Relaxed structures: Pm-3m PrHg(110) on Fm-3m BaF2(111)

4 cells of PrHg(110) on 5 of BaF2(111), with [001] along [1-21]; the film is strained by +0.6% and −1.5% in the plane and +0.9% along its normal. The learned potential PET-MAD placed the film on the substrate, for up to three pairs of terminations. DFT then relaxed up to 6 Å on each side of the interface, with the rest of the substrate held and the rest of the film rigid, and the same atoms of each slab alone.

The interface (30 Ba, 60 F, 20 Hg and 20 Pr atoms), relaxed in r2SCAN+rVV10:
130
Lattice="0 7.5386 0 -10.881 -3.7693 0 0 0 48" pbc="T T F"
F -8.704 -0.002 7.25
F -4.352 -0.002 7.25
F -6.528 3.768 7.25
F -2.176 3.768 7.25
F 0 7.537 7.25
Ba -8.708 -2.518 8.075
Ba -6.532 1.251 8.075
Ba -2.179 1.251 8.075
Ba -4.355 5.02 8.075
Ba -0.003 5.02 8.075
F -6.529 -1.26 8.983
F -8.706 2.509 8.983
F -4.353 2.509 8.983
F -0.001 2.509 8.983
F -2.177 6.278 8.983
F -8.704 -2.511 10.719
F -6.528 1.258 10.719
F -2.175 1.258 10.719
F -4.352 5.028 10.719
F 0.001 5.027 10.719
Ba -6.533 -1.257 11.629
Ba -8.709 2.512 11.629
Ba -4.357 2.512 11.629
Ba -0.004 2.512 11.629
Ba -2.181 6.282 11.629
F -8.705 0 12.53
F -4.352 0 12.53
F 0 0 12.53
F -6.529 3.769 12.53
F -2.176 3.769 12.53
F -6.529 -1.256 14.307
F -8.705 2.513 14.307
F -4.352 2.513 14.307
F 0 2.513 14.307
F -2.176 6.282 14.307
Ba -8.705 0 15.195
Ba -4.352 0 15.195
Ba 0 0 15.195
Ba -6.529 3.769 15.195
Ba -2.176 3.769 15.195
F -8.705 -2.513 16.084
F -6.529 1.256 16.084
F -2.176 1.256 16.084
F -4.352 5.026 16.084
F 0 5.026 16.084
F -8.705 0 17.861
F -4.352 0 17.861
F 0 0 17.861
F -6.529 3.769 17.861
F -2.176 3.769 17.861
Ba -8.705 -2.513 18.749
Ba -6.529 1.256 18.749
Ba -2.176 1.256 18.749
Ba -4.352 5.026 18.749
Ba 0 5.026 18.749
F -6.529 -1.256 19.637
F -8.705 2.513 19.637
F -4.352 2.513 19.637
F 0 2.513 19.637
F -2.176 6.282 19.637
F -8.705 -2.513 21.414
F -6.529 1.256 21.414
F -2.176 1.256 21.414
F -4.352 5.026 21.414
F 0 5.026 21.414
Ba -8.703 2.536 22.29
Ba -4.325 2.492 22.289
Ba -2.202 6.26 22.29
Ba -10.852 -1.247 22.356
Ba -6.557 -1.248 22.357
F -6.467 3.735 23.122
F -0.058 7.505 23.121
F -8.704 0.042 23.162
F -4.306 0.016 23.264
F -2.221 3.786 23.268
F -8.699 -2.528 24.786
F -6.367 -1.088 25.013
F -8.699 2.249 24.965
F -4.355 2.528 25.027
F -0.154 2.683 25.009
F -2.165 6.297 25.029
Ba -10.743 3.744 25.681
Ba -6.654 3.743 25.684
Ba -8.701 -0.134 25.851
Ba -4.241 0.048 25.946
Ba -2.28 3.814 25.954
F -6.378 1.3 26.905
F -0.15 5.077 26.91
F -1.6 1.409 26.978
F -4.881 5.175 26.957
Hg -8.685 3.73 29.075
Pr -0.708 1.484 29.229
Pr -5.788 5.278 29.204
Pr -6.26 1.504 29.285
Pr -0.245 5.261 29.287
Hg -8.701 -0.616 29.47
Hg -3.271 -0.378 29.524
Hg -3.28 3.319 29.52
Hg -5.993 -0.492 31.923
Hg -0.514 3.289 31.942
Hg -5.921 3.419 31.92
Hg -0.574 7.174 31.928
Pr -8.693 -2.4 32.096
Pr -8.694 1.453 32.145
Pr -3.321 1.455 32.125
Pr -3.19 5.228 32.081
Hg -8.701 -0.423 34.763
Hg -3.26 -0.423 34.763
Pr -5.98 1.461 34.763
Pr -0.54 1.461 34.763
Hg -8.701 3.346 34.763
Hg -3.26 3.346 34.763
Pr -5.98 5.231 34.763
Pr -0.54 5.231 34.763
Pr -8.702 -2.312 37.498
Pr -8.702 1.457 37.498
Pr -3.262 1.457 37.498
Pr -3.262 5.226 37.498
Hg -5.978 -0.417 37.729
Hg -5.978 3.352 37.729
Hg -0.537 3.352 37.729
Hg -0.537 7.121 37.729
Hg -8.706 -0.42 40.243
Hg -3.265 -0.42 40.243
Hg -8.706 3.349 40.243
Hg -3.265 3.349 40.243
Pr -5.984 1.465 40.433
Pr -0.543 1.465 40.433
Pr -5.984 5.234 40.433
Pr -0.543 5.234 40.433

The strained slab of Pm-3m PrHg(110) alone (20 Hg and 20 Pr atoms), relaxed in r2SCAN+rVV10:
40
Lattice="0 7.5386 0 -10.881 -3.7693 0 0 0 25.6" pbc="T T F"
Pr -5.949 1.439 7.393
Pr -0.506 1.439 7.397
Pr -5.947 5.209 7.404
Pr -0.51 5.209 7.401
Hg -8.669 -0.444 7.452
Hg -3.228 -0.443 7.453
Hg -8.668 3.323 7.453
Hg -3.228 3.322 7.452
Hg -5.948 -0.439 9.979
Hg -5.948 3.318 9.979
Hg -0.507 3.323 9.98
Hg -0.507 7.096 9.98
Pr -8.666 -2.33 10.1
Pr -8.671 1.44 10.101
Pr -3.227 1.439 10.101
Pr -3.229 5.209 10.1
Hg -8.669 -0.445 12.791
Hg -3.229 -0.445 12.791
Pr -5.949 1.44 12.791
Pr -0.509 1.44 12.791
Hg -8.669 3.325 12.791
Hg -3.229 3.325 12.791
Pr -5.949 5.209 12.791
Pr -0.509 5.209 12.791
Pr -8.671 -2.334 15.526
Pr -8.671 1.436 15.526
Pr -3.23 1.436 15.526
Pr -3.23 5.205 15.526
Hg -5.947 -0.439 15.758
Hg -5.947 3.331 15.758
Hg -0.506 3.331 15.758
Hg -0.506 7.1 15.758
Hg -8.675 -0.441 18.271
Hg -3.234 -0.441 18.271
Hg -8.675 3.328 18.271
Hg -3.234 3.328 18.271
Pr -5.952 1.444 18.462
Pr -0.512 1.444 18.462
Pr -5.952 5.213 18.462
Pr -0.512 5.213 18.462
